Relaxed structures from a DFT study of these cases:
- MoCl5 adsorbed on a full inhibitor layer of butylphosphonic acid (bound by BuPO3H2 → PC4H10O3* + ½ H2; 5.7 per nm²) on bare Ru(0001)
- the reaction [C4H10O3P]H* + MoCl5 → [C4H10O3P]MoCl4* + HCl at a full inhibitor layer of butylphosphonic acid (bound by BuPO3H2 → PC4H10O3* + ½ H2; 5.7 per nm²) on bare Ru(0001)
- the reaction MoCl5 → MoCl4* + Cl* at a full inhibitor layer of butylphosphonic acid (bound by BuPO3H2 → PC4H10O3* + ½ H2; 5.7 per nm²) on bare Ru(0001)
- MoCl5 adsorbed on a full inhibitor layer of butylphosphonic acid (bound by BuPO3H2 → PC4H10O3* + ½ H2; 5.7 per nm²), less one molecule per cell, on bare Ru(0001)
- the reaction [C4H10O3P]* + MoCl5 → Cl* + [C4H10O3P]MoCl4* at a full inhibitor layer of butylphosphonic acid (bound by BuPO3H2 → PC4H10O3* + ½ H2; 5.7 per nm²), less one molecule per cell, on bare Ru(0001)
- the reaction MoCl5 → MoCl4* + Cl* at a full inhibitor layer of butylphosphonic acid (bound by BuPO3H2 → PC4H10O3* + ½ H2; 5.7 per nm²), less one molecule per cell, on bare Ru(0001)

They can include metastable forms and reference structures, such as a clean host or a free molecule. Learned potentials proposed many of the starting structures, and made any amorphous part.

A slab (C32Cl5H80MoO24P8Ru100, net moment 1.8 μB), relaxed in r2SCAN+rVV10 with the first 50 atoms held:
250
Lattice="13.485 0 0 -6.7425 11.6784 0 0 0 32.5" pbc="T T F"
Ru 0 1.557 6
Ru 2.697 1.557 6
Ru 5.394 1.557 6
Ru 8.091 1.557 6
Ru 10.788 1.557 6
Ru -1.349 3.893 6
Ru 1.348 3.893 6
Ru 4.045 3.893 6
Ru 6.742 3.893 6
Ru 9.439 3.893 6
Ru -2.697 6.229 6
Ru 0 6.229 6
Ru 2.697 6.229 6
Ru 5.394 6.229 6
Ru 8.091 6.229 6
Ru -4.046 8.564 6
Ru -1.349 8.564 6
Ru 1.348 8.564 6
Ru 4.045 8.564 6
Ru 6.742 8.564 6
Ru -5.394 10.9 6
Ru -2.697 10.9 6
Ru 0 10.9 6
Ru 2.697 10.9 6
Ru 5.394 10.9 6
Ru 1.348 0.779 8.126
Ru 4.045 0.779 8.126
Ru 6.742 0.779 8.126
Ru 9.439 0.779 8.126
Ru 12.136 0.779 8.126
Ru 0 3.114 8.126
Ru 2.697 3.114 8.126
Ru 5.394 3.114 8.126
Ru 8.091 3.114 8.126
Ru 10.788 3.114 8.126
Ru -1.349 5.45 8.126
Ru 1.348 5.45 8.126
Ru 4.045 5.45 8.126
Ru 6.742 5.45 8.126
Ru 9.439 5.45 8.126
Ru -2.697 7.786 8.126
Ru 0 7.786 8.126
Ru 2.697 7.786 8.126
Ru 5.394 7.786 8.126
Ru 8.091 7.786 8.126
Ru -4.046 10.121 8.126
Ru -1.349 10.121 8.126
Ru 1.348 10.121 8.126
Ru 4.045 10.121 8.126
Ru 6.742 10.121 8.126
Ru 0.005 1.561 10.24
Ru 5.404 1.554 10.243
Ru 10.775 1.557 10.235
Ru -1.358 3.895 10.248
Ru 0 6.23 10.235
Ru -1.346 8.564 10.246
Ru -2.697 10.89 10.25
Ru 2.695 1.564 10.254
Ru 8.099 1.561 10.261
Ru 1.345 3.897 10.254
Ru 4.038 3.891 10.255
Ru 6.748 3.898 10.263
Ru 9.43 3.897 10.258
Ru -2.705 6.223 10.252
Ru 2.692 6.232 10.257
Ru 5.397 6.231 10.261
Ru 8.089 6.233 10.257
Ru -4.054 8.562 10.266
Ru 1.356 8.563 10.27
Ru 4.049 8.572 10.265
Ru 6.747 8.563 10.281
Ru -5.399 10.892 10.268
Ru 0.018 10.891 10.263
Ru 2.702 10.893 10.277
Ru 5.397 10.886 10.261
Ru 12.132 0.808 12.239
Ru 1.357 0.788 12.288
Ru 4.063 0.779 12.259
Ru 6.749 0.769 12.277
Ru 9.452 0.786 12.308
Ru -0.04 3.116 12.274
Ru 2.663 3.131 12.308
Ru 5.37 3.101 12.271
Ru 8.093 3.119 12.316
Ru 10.772 3.156 12.266
Ru -1.388 5.434 12.267
Ru 4.035 5.447 12.289
Ru 6.744 5.442 12.318
Ru 9.463 5.43 12.275
Ru 1.313 5.462 12.288
Ru -2.698 7.764 12.276
Ru -0.018 7.767 12.277
Ru 2.734 7.788 12.303
Ru 5.402 7.786 12.278
Ru 8.1 7.773 12.341
Ru -4.035 10.135 12.301
Ru -1.324 10.125 12.272
Ru 1.378 10.087 12.337
Ru 4.067 10.137 12.331
Ru 6.752 10.121 12.339
O -0.26 7.683 14.339
O 1.462 0.787 14.404
O 9.413 0.836 14.431
O 12.2 0.881 14.363
O 8.027 2.968 14.422
O -0.09 3.096 14.404
O 5.182 3.115 14.355
O 2.465 3.218 14.414
O 6.568 5.225 14.416
O 1.074 5.339 14.367
O -1.193 10.081 14.366
O -3.929 10.308 14.415
O 4.199 10.37 14.444
O 6.858 0.746 14.48
O 4.023 0.808 14.453
O 4.077 5.423 14.453
O 3.191 7.72 14.465
O 8.365 7.833 14.472
O -2.625 7.925 14.488
H -0.623 1.619 14.61
O 6.666 10.277 14.571
H 4.189 1.774 14.665
H 3.569 6.777 14.659
H -3.525 8.294 14.693
H -0.008 11.484 14.751
P 2.672 0.047 14.928
P 1.167 3.883 14.879
P 5.267 4.549 14.906
P -1.255 8.665 14.921
P 8.197 1.563 14.953
H 6.038 8.709 15.042
O 1.592 9.586 14.985
P 5.427 11.077 14.973
H 1.082 6.636 15.473
O 6.082 7.844 15.53
H 7.484 5.535 15.568
P 2.294 8.421 15.594
P 7.628 7.587 15.763
O 1.455 7.225 16.183
O 7.817 6.148 16.314
H 11.972 1.835 16.546
C 2.701 0.05 16.719
C 8.109 1.586 16.737
C 1.119 3.985 16.665
C 5.345 4.327 16.686
C -1.262 8.777 16.707
H 4.226 9.206 16.746
H -5.501 9.657 16.695
H -0.357 5.573 16.779
H -1.319 10.935 16.758
C 5.276 11.377 16.752
H 3.043 2.178 16.897
H 4.722 3.455 16.896
H 8.506 3.703 16.89
H 6.376 4.002 16.864
H 4.211 11.223 16.946
H 7.044 1.61 16.992
H -1.008 3.965 16.975
H 2.001 4.565 16.96
H -2.289 8.597 17.038
C 3.308 8.711 17.039
H 0.276 10.262 16.979
H -3.544 10.812 17.046
H -5.088 11.636 17.026
H 8.496 0.634 17.109
H 1.245 2.979 17.071
H -0.67 7.952 17.107
C 8.16 8.65 17.073
H 9.902 2.711 17.202
C -0.159 4.601 17.241
H -4.246 8.529 17.202
C 12.376 1.104 17.251
H -0.024 1.247 17.257
H 4.417 1.19 17.347
H 5.307 6.424 17.254
C -0.773 10.124 17.251
H 5.817 10.601 17.302
C 3.325 1.257 17.413
C 8.824 2.777 17.379
H 3.585 7.712 17.381
C 4.989 5.459 17.649
H 3.9 5.509 17.759
H 2.431 10.497 17.882
C 2.593 9.451 18.168
H 6.366 8.425 18.26
H 1.6 9.022 18.333
C 7.453 8.424 18.409
H 10.723 1.146 18.605
C 11.787 1.406 18.631
H 11.826 2.487 18.787
C -0.073 4.759 18.759
H 1.877 5.747 18.84
H 7.715 7.436 18.797
C -0.963 10.211 18.758
H 5.826 0.697 18.921
H 1.781 1.35 18.881
C 2.876 1.308 18.87
C 8.532 2.869 18.872
H 6.724 5.355 18.891
H 0.498 6.843 18.874
H 7.446 2.911 19.012
H 8.909 4.996 18.982
C 5.645 5.218 19.007
H -2.024 10.099 19.001
H -5.942 10.476 19.036
H 3.189 3.435 19.168
H 0.245 3.807 19.203
H -1.069 4.959 19.159
C 0.859 5.871 19.221
H -0.478 9.355 19.242
H 0.641 11.603 19.204
H 5.504 4.173 19.287
H 4.43 9.635 19.262
H 3.145 0.369 19.368
H 8.857 1.952 19.375
C 7.849 9.494 19.417
C -0.434 11.499 19.363
H 10.277 4.016 19.479
C 9.188 4.081 19.51
C 3.383 9.38 19.468
H -4.546 9.523 19.499
Cl -2.819 7.264 19.573
H 4.516 2.413 19.744
C 3.431 2.484 19.652
C 12.438 0.716 19.817
H 3.387 8.342 19.811
H 5.631 11.309 19.752
H 0.007 0.983 19.91
H 5.277 7.163 19.891
C 5.117 6.109 20.118
H 0.903 5.903 20.31
H 4.045 5.956 20.27
H 2.854 11.331 20.259
H -0.622 11.522 20.437
H 8.908 4.195 20.558
C 2.833 10.28 20.562
H 11.947 1.015 20.745
H 3.02 2.511 20.662
H 6.167 9.232 20.776
C 7.26 9.257 20.798
H 1.801 10.021 20.803
H 5.62 5.899 21.063
H 7.608 8.304 21.204
H 7.572 10.036 21.494
H 3.419 10.19 21.478
Cl -2.821 9.877 21.632
Mo -2.213 7.565 21.762
Cl -1.614 5.278 21.9
Cl -0.08 8.179 22.202
Cl -3.74 7.279 23.389

A slab (C32H80O24P8Ru100), relaxed in r2SCAN+rVV10 with the first 50 atoms held:
244
Lattice="13.485 0 0 -6.7425 11.6784 0 0 0 30" pbc="T T F"
Ru 0 1.557 6
Ru 2.697 1.557 6
Ru 5.394 1.557 6
Ru 8.091 1.557 6
Ru 10.788 1.557 6
Ru -1.349 3.893 6
Ru 1.348 3.893 6
Ru 4.045 3.893 6
Ru 6.742 3.893 6
Ru 9.439 3.893 6
Ru -2.697 6.229 6
Ru 0 6.229 6
Ru 2.697 6.229 6
Ru 5.394 6.229 6
Ru 8.091 6.229 6
Ru -4.046 8.564 6
Ru -1.349 8.564 6
Ru 1.348 8.564 6
Ru 4.045 8.564 6
Ru 6.742 8.564 6
Ru -5.394 10.9 6
Ru -2.697 10.9 6
Ru 0 10.9 6
Ru 2.697 10.9 6
Ru 5.394 10.9 6
Ru 1.348 0.779 8.126
Ru 4.045 0.779 8.126
Ru 6.742 0.779 8.126
Ru 9.439 0.779 8.126
Ru 12.136 0.779 8.126
Ru 0 3.114 8.126
Ru 2.697 3.114 8.126
Ru 5.394 3.114 8.126
Ru 8.091 3.114 8.126
Ru 10.788 3.114 8.126
Ru -1.349 5.45 8.126
Ru 1.348 5.45 8.126
Ru 4.045 5.45 8.126
Ru 6.742 5.45 8.126
Ru 9.439 5.45 8.126
Ru -2.697 7.786 8.126
Ru 0 7.786 8.126
Ru 2.697 7.786 8.126
Ru 5.394 7.786 8.126
Ru 8.091 7.786 8.126
Ru -4.046 10.121 8.126
Ru -1.349 10.121 8.126
Ru 1.348 10.121 8.126
Ru 4.045 10.121 8.126
Ru 6.742 10.121 8.126
Ru 0.005 1.56 10.244
Ru 5.402 1.555 10.242
Ru 10.778 1.558 10.234
Ru -1.357 3.896 10.25
Ru 0.002 6.229 10.241
Ru 2.694 1.564 10.257
Ru 8.099 1.563 10.26
Ru 1.345 3.897 10.261
Ru 4.035 3.893 10.26
Ru 6.748 3.896 10.264
Ru 9.432 3.898 10.26
Ru -2.702 6.228 10.261
Ru 2.691 6.233 10.268
Ru 5.395 6.229 10.263
Ru 8.089 6.231 10.254
Ru -4.049 8.559 10.268
Ru -1.347 8.562 10.257
Ru 1.357 8.561 10.269
Ru 4.047 8.567 10.266
Ru 6.746 8.561 10.274
Ru -5.398 10.893 10.267
Ru -2.694 10.889 10.252
Ru 0.013 10.894 10.255
Ru 2.704 10.894 10.266
Ru 5.396 10.886 10.258
Ru 12.129 0.802 12.243
Ru 1.354 0.783 12.289
Ru 4.063 0.774 12.258
Ru 6.75 0.773 12.273
Ru 9.453 0.781 12.302
Ru -0.043 3.112 12.281
Ru 2.667 3.124 12.313
Ru 5.371 3.099 12.269
Ru 8.1 3.121 12.32
Ru 10.775 3.155 12.267
Ru -1.387 5.435 12.271
Ru 4.035 5.449 12.3
Ru 6.746 5.439 12.315
Ru 9.466 5.432 12.279
Ru 1.313 5.458 12.303
Ru -2.69 7.771 12.302
Ru -0.006 7.766 12.287
Ru 2.728 7.798 12.323
Ru 5.401 7.783 12.274
Ru 8.101 7.765 12.327
Ru -4.037 10.13 12.293
Ru -1.311 10.132 12.283
Ru 1.372 10.107 12.292
Ru 4.057 10.127 12.325
Ru 6.752 10.111 12.328
O 1.456 0.76 14.43
O 9.406 0.797 14.438
O 12.192 0.838 14.386
O -0.094 3.063 14.432
O 5.189 3.096 14.362
O 2.468 3.191 14.446
O 6.581 5.214 14.428
O 1.071 5.311 14.409
O -0.186 7.678 14.379
O 8.355 7.757 14.427
O -1.063 10.126 14.424
O -3.923 10.291 14.449
O 4.178 10.327 14.449
O 4.028 0.795 14.473
O 6.847 0.758 14.493
O 8.05 2.959 14.452
O 4.088 5.408 14.494
H -0.614 1.559 14.622
O 3.198 7.725 14.561
O -2.576 8.096 14.579
O 6.664 10.226 14.569
H 4.193 1.769 14.655
H 3.591 6.784 14.691
H -3.284 8.791 14.67
H -0.061 11.484 14.731
P 2.679 0.043 14.933
P 8.198 1.541 14.947
P 1.163 3.846 14.889
P 5.282 4.529 14.903
P -1.125 8.702 14.959
P 5.418 11.018 14.953
H 6.103 8.676 15.123
O 1.593 9.509 15.411
H 7.504 5.485 15.543
H 1.22 6.453 15.511
P 7.711 7.523 15.747
O 6.161 7.846 15.67
P 2.342 8.291 15.787
O 7.883 6.078 16.3
O 1.547 7.02 16.279
H 11.896 1.723 16.632
C 2.713 0.059 16.732
C 8.139 1.548 16.744
C 1.115 3.924 16.69
C 5.407 4.279 16.685
H -5.306 9.574 16.703
C 5.289 11.265 16.741
H 3.076 2.189 16.826
H 6.444 3.958 16.827
H -0.354 5.515 16.817
C -1.098 8.753 16.765
H 4.793 3.403 16.903
H 8.649 3.64 16.861
H -1.382 10.895 16.884
H 7.081 1.617 17.022
H -1.006 3.909 17.029
H 2.005 4.486 16.991
C 8.368 8.555 17.04
H 4.316 8.995 16.955
H 4.233 11.076 16.956
H -5.075 11.643 17.044
H 8.5 0.577 17.097
H 1.225 2.907 17.071
H -0.369 8.008 17.091
H -4.034 8.412 17.064
H -2.076 8.402 17.108
H 0.261 10.363 17.134
H -3.521 10.833 17.07
H -0.032 1.167 17.195
H 9.99 2.578 17.186
H 5.365 6.371 17.244
C 3.378 8.527 17.238
H 5.869 10.485 17.244
C 12.377 0.979 17.27
H 4.428 1.208 17.342
C -0.153 4.545 17.28
C 3.336 1.288 17.387
C 8.918 2.708 17.366
C -0.778 10.121 17.367
H 3.62 7.535 17.617
C 5.072 5.405 17.655
H 3.985 5.444 17.794
H 2.529 10.365 17.99
C 2.65 9.326 18.319
C 7.754 8.302 18.415
H 6.67 8.46 18.365
H 1.634 8.938 18.451
H 10.833 0.916 18.744
C 11.897 1.176 18.708
H 7.896 7.254 18.695
C 2.861 1.415 18.83
H 1.77 1.5 18.815
C -0.058 4.71 18.799
H 6.84 5.336 18.847
C 8.648 2.851 18.858
H 9.133 4.959 18.902
H 1.918 5.636 18.878
H 0.587 6.776 18.885
C -1.008 10.153 18.873
H 11.958 2.239 18.959
H 7.568 2.954 19.01
H 3.262 3.533 19.046
C 5.766 5.193 18.996
H 5.691 0.633 19.059
H -2.074 9.998 19.081
H 0.238 3.751 19.246
H -1.054 4.936 19.194
H -5.257 10.248 19.2
H 5.643 4.153 19.306
C 0.906 5.8 19.255
H -0.487 9.307 19.339
H 3.085 0.484 19.365
H 8.938 1.934 19.384
H 10.453 3.912 19.409
H 0.53 11.6 19.35
C 9.371 4.048 19.458
H -4.048 9.024 19.531
C -5.129 9.2 19.489
H 4.432 9.521 19.499
H 5.933 10.984 19.5
C -0.541 11.456 19.505
C 3.444 2.598 19.581
H 4.523 2.488 19.706
C 3.375 9.278 19.657
C 12.648 0.366 19.755
H 5.379 7.157 19.826
H 0.197 0.704 19.855
H 3.355 8.25 20.029
C 5.256 6.107 20.097
H 0.96 5.847 20.345
H 4.192 5.936 20.282
H 2.819 11.253 20.362
H 9.1 4.205 20.505
H 3.006 2.693 20.577
H -0.731 11.478 20.581
H 12.176 0.454 20.735
C 2.781 10.213 20.699
C 7.746 8.963 20.863
H 6.667 9.136 20.85
H 1.734 9.969 20.892
H 5.789 5.943 21.036
H 7.907 7.932 21.188
H -5.305 9.626 21.613
H 3.32 10.151 21.646

A slab (C32Cl5H80MoO24P8Ru100, net moment 0.8 μB), relaxed in r2SCAN+rVV10 with the first 50 atoms held:
250
Lattice="13.485 0 0 -6.7425 11.6784 0 0 0 32.5" pbc="T T F"
Ru 0 1.557 6
Ru 2.697 1.557 6
Ru 5.394 1.557 6
Ru 8.091 1.557 6
Ru 10.788 1.557 6
Ru -1.349 3.893 6
Ru 1.348 3.893 6
Ru 4.045 3.893 6
Ru 6.742 3.893 6
Ru 9.439 3.893 6
Ru -2.697 6.229 6
Ru 0 6.229 6
Ru 2.697 6.229 6
Ru 5.394 6.229 6
Ru 8.091 6.229 6
Ru -4.046 8.564 6
Ru -1.349 8.564 6
Ru 1.348 8.564 6
Ru 4.045 8.564 6
Ru 6.742 8.564 6
Ru -5.394 10.9 6
Ru -2.697 10.9 6
Ru 0 10.9 6
Ru 2.697 10.9 6
Ru 5.394 10.9 6
Ru 1.348 0.779 8.126
Ru 4.045 0.779 8.126
Ru 6.742 0.779 8.126
Ru 9.439 0.779 8.126
Ru 12.136 0.779 8.126
Ru 0 3.114 8.126
Ru 2.697 3.114 8.126
Ru 5.394 3.114 8.126
Ru 8.091 3.114 8.126
Ru 10.788 3.114 8.126
Ru -1.349 5.45 8.126
Ru 1.348 5.45 8.126
Ru 4.045 5.45 8.126
Ru 6.742 5.45 8.126
Ru 9.439 5.45 8.126
Ru -2.697 7.786 8.126
Ru 0 7.786 8.126
Ru 2.697 7.786 8.126
Ru 5.394 7.786 8.126
Ru 8.091 7.786 8.126
Ru -4.046 10.121 8.126
Ru -1.349 10.121 8.126
Ru 1.348 10.121 8.126
Ru 4.045 10.121 8.126
Ru 6.742 10.121 8.126
Ru 0.004 1.555 10.245
Ru 8.092 1.568 10.247
Ru -1.351 3.883 10.236
Ru -2.698 6.225 10.2
Ru 5.395 6.218 10.232
Ru -4.039 8.562 10.245
Ru 4.025 8.565 10.229
Ru 6.744 8.575 10.225
Ru 2.695 10.9 10.248
Ru 5.393 10.901 10.248
Ru 2.699 1.563 10.271
Ru 5.397 1.558 10.253
Ru 10.776 1.563 10.251
Ru 1.353 3.893 10.265
Ru 4.041 3.881 10.267
Ru 6.754 3.897 10.306
Ru 9.411 3.904 10.298
Ru 0.022 6.238 10.255
Ru 2.698 6.226 10.266
Ru 8.107 6.215 10.277
Ru -1.34 8.565 10.262
Ru 1.344 8.555 10.275
Ru -5.387 10.899 10.261
Ru -2.691 10.898 10.263
Ru 0.002 10.89 10.253
Ru -1.351 5.451 12.222
Ru 5.409 7.788 12.209
Ru 6.739 0.747 12.256
Ru 1.356 0.774 12.305
Ru 4.052 0.778 12.297
Ru 9.44 0.755 12.279
Ru 12.123 0.796 12.272
Ru -0.028 3.106 12.274
Ru 2.673 3.123 12.337
Ru 5.375 3.095 12.309
Ru 10.776 3.123 12.315
Ru 4.08 5.417 12.284
Ru 1.33 5.465 12.31
Ru 6.772 5.488 12.328
Ru -2.704 7.757 12.255
Ru 2.724 7.78 12.309
Ru 8.054 7.809 12.278
Ru -4.026 10.101 12.291
Ru -1.335 10.105 12.303
Ru 1.37 10.103 12.274
Ru 4.056 10.101 12.272
Ru 6.751 10.127 12.287
Ru 8.057 3.127 12.438
Ru 9.421 5.444 12.426
Ru -0.014 7.791 12.36
Cl -2.528 6.236 14.08
Cl 6.588 7.406 14.183
O 9.328 0.541 14.348
O 12.054 0.752 14.31
O -0.039 3.146 14.291
O 4.245 10.058 14.321
O 6.784 0.522 14.363
O 1.171 5.373 14.4
O 4.279 5.352 14.399
O 3.172 7.568 14.443
O -3.929 10.188 14.378
O 1.477 0.608 14.483
O 4.003 0.777 14.454
O 5.159 2.987 14.528
O 2.485 3.219 14.461
O -1.083 10.184 14.509
O 6.674 10.359 14.535
O 7.874 2.618 14.563
H 3.613 6.656 14.553
O -0.21 7.846 14.584
H -6.131 11.138 14.601
H -0.482 11.124 14.615
H 4.511 2.222 14.694
Cl 10.651 3.321 14.695
P 1.163 3.892 14.871
P 5.249 11.033 14.899
P -3.942 11.634 14.942
P 8.083 1.126 14.964
Mo 8.504 4.492 14.99
H -3.126 9.086 15.091
P 5.091 4.394 15.278
P -0.976 8.878 15.373
O 6.516 4.813 15.497
H 1.312 6.468 15.613
O -2.482 8.528 15.638
O 2.006 9.454 15.679
P 2.646 8.139 15.843
Cl 8.754 6.665 16.044
O 1.749 6.951 16.374
C 8.038 0.79 16.707
H 11.155 1.541 16.652
C 0.911 3.893 16.651
H -0.652 5.405 16.675
H 4.819 8.706 16.706
C 5.066 11.172 16.676
C -3.927 11.354 16.71
H 5.892 0.651 16.796
H -1.244 3.764 16.803
H 3.489 5.062 16.8
H 1.502 11.393 16.758
H 3.726 3.339 16.91
C 4.261 4.29 16.862
H -3.11 10.642 16.868
H -4.838 10.776 16.917
H 4.073 10.761 16.885
H -0.628 1.362 16.986
H 1.021 2.855 16.971
H 4.394 7.042 17.019
C 3.998 8.063 17.017
C -0.442 4.429 17.129
H 1.706 4.464 17.128
C -0.481 9.239 17.067
H 0.533 9.619 17.099
C 11.873 0.929 17.2
H 8.866 1.321 17.177
H 6.54 2.236 17.185
H 5.807 10.527 17.161
C 6.697 1.164 17.336
Cl 8.853 3.824 17.294
H -1.168 10.049 17.342
H -3.615 8.159 17.381
H 3.87 1.375 17.542
H 2.118 1.522 17.585
C 2.943 0.817 17.71
H -1.562 7.487 17.729
H 5.78 5.378 17.958
H 0.167 7.396 17.97
C -0.691 8.065 18.036
C 5.112 4.525 18.109
H 8.043 6.387 18.145
H 5.767 3.671 18.294
O -3.66 8.411 18.323
O 7.413 9.291 18.319
C 3.464 8.426 18.407
H 2.985 9.413 18.367
C 11.584 0.987 18.699
C -0.444 4.552 18.652
H 2.667 7.721 18.669
C 6.6 0.831 18.823
H -2.208 5.822 18.793
H 10.704 0.365 18.912
H 0.307 5.296 18.95
H 11.305 2.009 18.968
H 10.95 4.128 19.041
O 7.911 6.842 19.003
P 8.371 8.363 18.958
H -0.062 11.426 18.953
C 2.915 0.267 19.133
H -0.106 3.599 19.082
H 5.595 1.1 19.161
C -1.803 4.911 19.237
H 3.671 5.706 19.182
H -4.738 11.349 19.242
C 4.226 4.771 19.326
H 5.242 9.228 19.3
H -2.99 11.248 19.258
H 6.346 11.204 19.289
H 0.12 1.204 19.421
H 3.469 3.983 19.394
H 5.108 7.504 19.444
H 8.646 1.24 19.452
C 4.525 8.43 19.498
C -0.888 8.526 19.481
H -1.596 9.36 19.496
C 12.754 0.53 19.558
H 7.566 2.615 19.607
H 0.967 9.662 19.634
C 7.625 1.529 19.707
H -1.373 7.718 20.037
H 2.142 2.051 20.095
C 2.964 1.339 20.21
H 3.896 1.908 20.174
C 0.402 8.91 20.188
H -1.741 5.058 20.318
H 1.051 8.04 20.304
H 5.821 5.584 20.545
H 12.499 0.533 20.621
C 5.032 4.831 20.615
C -4.743 8.697 20.679
H -4.178 9.634 20.705
H 7.463 1.272 20.756
H 5.517 3.871 20.814
C 3.91 8.584 20.881
H 3.314 9.499 20.949
H -4.073 7.906 21.029
H 3.248 7.745 21.114
H 2.883 0.901 21.207
H 0.209 9.313 21.185
H 6.841 9.577 21.162
H 4.402 5.073 21.473
H 6.938 7.861 21.509
C 7.501 8.799 21.559
H 4.673 8.627 21.658
C 7.843 9.112 23.011
H -5.067 10.045 23.048
H 8.504 8.331 23.402
H 5.947 10.027 23.531
H 6.033 8.303 23.887
C 6.606 9.233 23.889
H 6.869 9.459 24.924
